Relaxed structures: LaCoPdP2

In LaCoPdP2, one Pd atom in 6 was replaced by Fe, In or Pt. All runs used one cell of 30 atoms, in which the atoms and the lattice relaxed.

LaCoPdP2 (Cmme), relaxed in r2SCAN:
{"group": "Cmme", "cell": {"a": 5.872, "b": 5.892, "c": 9.399}, "sites": [["Co", "4g", 0, 0.25, 0.6012], ["La", "4g", 0, 0.25, 0.2614], ["P", "4b", 0.25, 0, 0.5], ["P", "4g", 0, 0.25, 0.8439], ["Pd", "4a", 0.25, 0, 0]]}

LaCoPdP2 (Cmme), relaxed in PBEsol:
{"group": "Cmme", "cell": {"a": 5.795, "b": 5.813, "c": 9.34}, "sites": [["Co", "4g", 0, 0.25, 0.6032], ["La", "4g", 0, 0.25, 0.2622], ["P", "4b", 0.25, 0, 0.5], ["P", "4g", 0, 0.25, 0.8452], ["Pd", "4a", 0.25, 0, 0]]}

Fe substituting for Pd in LaCoPdP2 (Cmme), 1 in 6, spin-polarized, relaxed in r2SCAN:
{"group": "C222", "cell": {"a": 5.874, "b": 17.577, "c": 9.398}, "sites": [["Co", "4k", 0.25, 0.25, 0.6011], ["Co", "8l", 0.2478, 0.0831, 0.3979], ["Fe", "2a", 0, 0, 0], ["La", "4k", 0.25, 0.25, 0.2612], ["La", "8l", 0.2453, 0.4164, 0.7371], ["P", "2c", 0, 0.5, 0.5], ["P", "2d", 0, 0, 0.5], ["P", "4h", 0, 0.1668, 0.5], ["P", "4h", 0, 0.334, 0.5], ["P", "4k", 0.25, 0.25, 0.8429], ["P", "8l", 0.2353, 0.079, 0.1508], ["Pd", "2b", 0, 0.5, 0], ["Pd", "4g", 0, 0.1665, 0], ["Pd", "4g", 0, 0.3315, 0]]}

Fe substituting for Pd in LaCoPdP2 (Cmme), 1 in 6, spin-polarized, relaxed in PBEsol:
{"group": "C222", "cell": {"a": 5.793, "b": 17.313, "c": 9.321}, "sites": [["Co", "4k", 0.25, 0.25, 0.6024], ["Co", "8l", 0.2479, 0.083, 0.3948], ["Fe", "2a", 0, 0, 0], ["La", "4k", 0.25, 0.25, 0.2618], ["La", "8l", 0.2456, 0.4163, 0.7372], ["P", "2c", 0, 0.5, 0.5], ["P", "2d", 0, 0, 0.5], ["P", "4h", 0, 0.1665, 0.5], ["P", "4h", 0, 0.3341, 0.5], ["P", "4k", 0.25, 0.25, 0.844], ["P", "8l", 0.2324, 0.0777, 0.1483], ["Pd", "2b", 0, 0.5, 0], ["Pd", "4g", 0, 0.1659, 0], ["Pd", "4g", 0, 0.3321, 0]]}

In substituting for Pd in LaCoPdP2 (Cmme), 1 in 6, relaxed in r2SCAN:
{"group": "C222", "cell": {"a": 5.895, "b": 17.67, "c": 9.523}, "sites": [["Co", "4k", 0.25, 0.25, 0.602], ["Co", "8l", 0.2494, 0.0832, 0.4008], ["In", "2a", 0, 0, 0], ["La", "4k", 0.25, 0.25, 0.2622], ["La", "8l", 0.2481, 0.4154, 0.7321], ["P", "2c", 0, 0.5, 0.5], ["P", "2d", 0, 0, 0.5], ["P", "4h", 0, 0.1675, 0.5], ["P", "4h", 0, 0.3326, 0.5], ["P", "4k", 0.25, 0.25, 0.8446], ["P", "8l", 0.2422, 0.4135, 0.1628], ["Pd", "2b", 0, 0.5, 0], ["Pd", "4g", 0, 0.1677, 0], ["Pd", "4g", 0, 0.3341, 0]]}

In substituting for Pd in LaCoPdP2 (Cmme), 1 in 6, relaxed in PBEsol:
{"group": "C222", "cell": {"a": 5.816, "b": 17.453, "c": 9.455}, "sites": [["Co", "4k", 0.25, 0.25, 0.6044], ["Co", "8l", 0.2499, 0.0833, 0.3988], ["In", "2a", 0, 0, 0], ["La", "4k", 0.25, 0.25, 0.2632], ["La", "8l", 0.2496, 0.4158, 0.7323], ["P", "2c", 0, 0.5, 0.5], ["P", "2d", 0, 0, 0.5], ["P", "4h", 0, 0.1674, 0.5], ["P", "4h", 0, 0.3327, 0.5], ["P", "4k", 0.25, 0.25, 0.8461], ["P", "8l", 0.2396, 0.4126, 0.1619], ["Pd", "2b", 0, 0.5, 0], ["Pd", "4g", 0, 0.1678, 0], ["Pd", "4g", 0, 0.3339, 0]]}

Pt substituting for Pd in LaCoPdP2 (Cmme), 1 in 6, relaxed in r2SCAN:
{"group": "C222", "cell": {"a": 5.893, "b": 17.621, "c": 9.394}, "sites": [["Co", "4k", 0.25, 0.25, 0.6006], ["Co", "8l", 0.2491, 0.0832, 0.3981], ["La", "4k", 0.25, 0.25, 0.2615], ["La", "8l", 0.2485, 0.4163, 0.7381], ["P", "2c", 0, 0.5, 0.5], ["P", "2d", 0, 0, 0.5], ["P", "4h", 0, 0.1667, 0.5], ["P", "4h", 0, 0.3335, 0.5], ["P", "4k", 0.25, 0.25, 0.8435], ["P", "8l", 0.2478, 0.0826, 0.1554], ["Pd", "2b", 0, 0.5, 0], ["Pd", "4g", 0, 0.1658, 0], ["Pd", "4g", 0, 0.3321, 0], ["Pt", "2a", 0, 0, 0]]}

Pt substituting for Pd in LaCoPdP2 (Cmme), 1 in 6, relaxed in PBEsol:
{"group": "C222", "cell": {"a": 5.812, "b": 17.392, "c": 9.341}, "sites": [["Co", "4k", 0.25, 0.25, 0.6028], ["Co", "8l", 0.2494, 0.0833, 0.3963], ["La", "4k", 0.25, 0.25, 0.2623], ["La", "8l", 0.249, 0.4164, 0.7374], ["P", "2c", 0, 0.5, 0.5], ["P", "2d", 0, 0, 0.5], ["P", "4h", 0, 0.1667, 0.5], ["P", "4h", 0, 0.3334, 0.5], ["P", "4k", 0.25, 0.25, 0.845], ["P", "8l", 0.249, 0.083, 0.1546], ["Pd", "2b", 0, 0.5, 0], ["Pd", "4g", 0, 0.166, 0], ["Pd", "4g", 0, 0.3325, 0], ["Pt", "2a", 0, 0, 0]]}
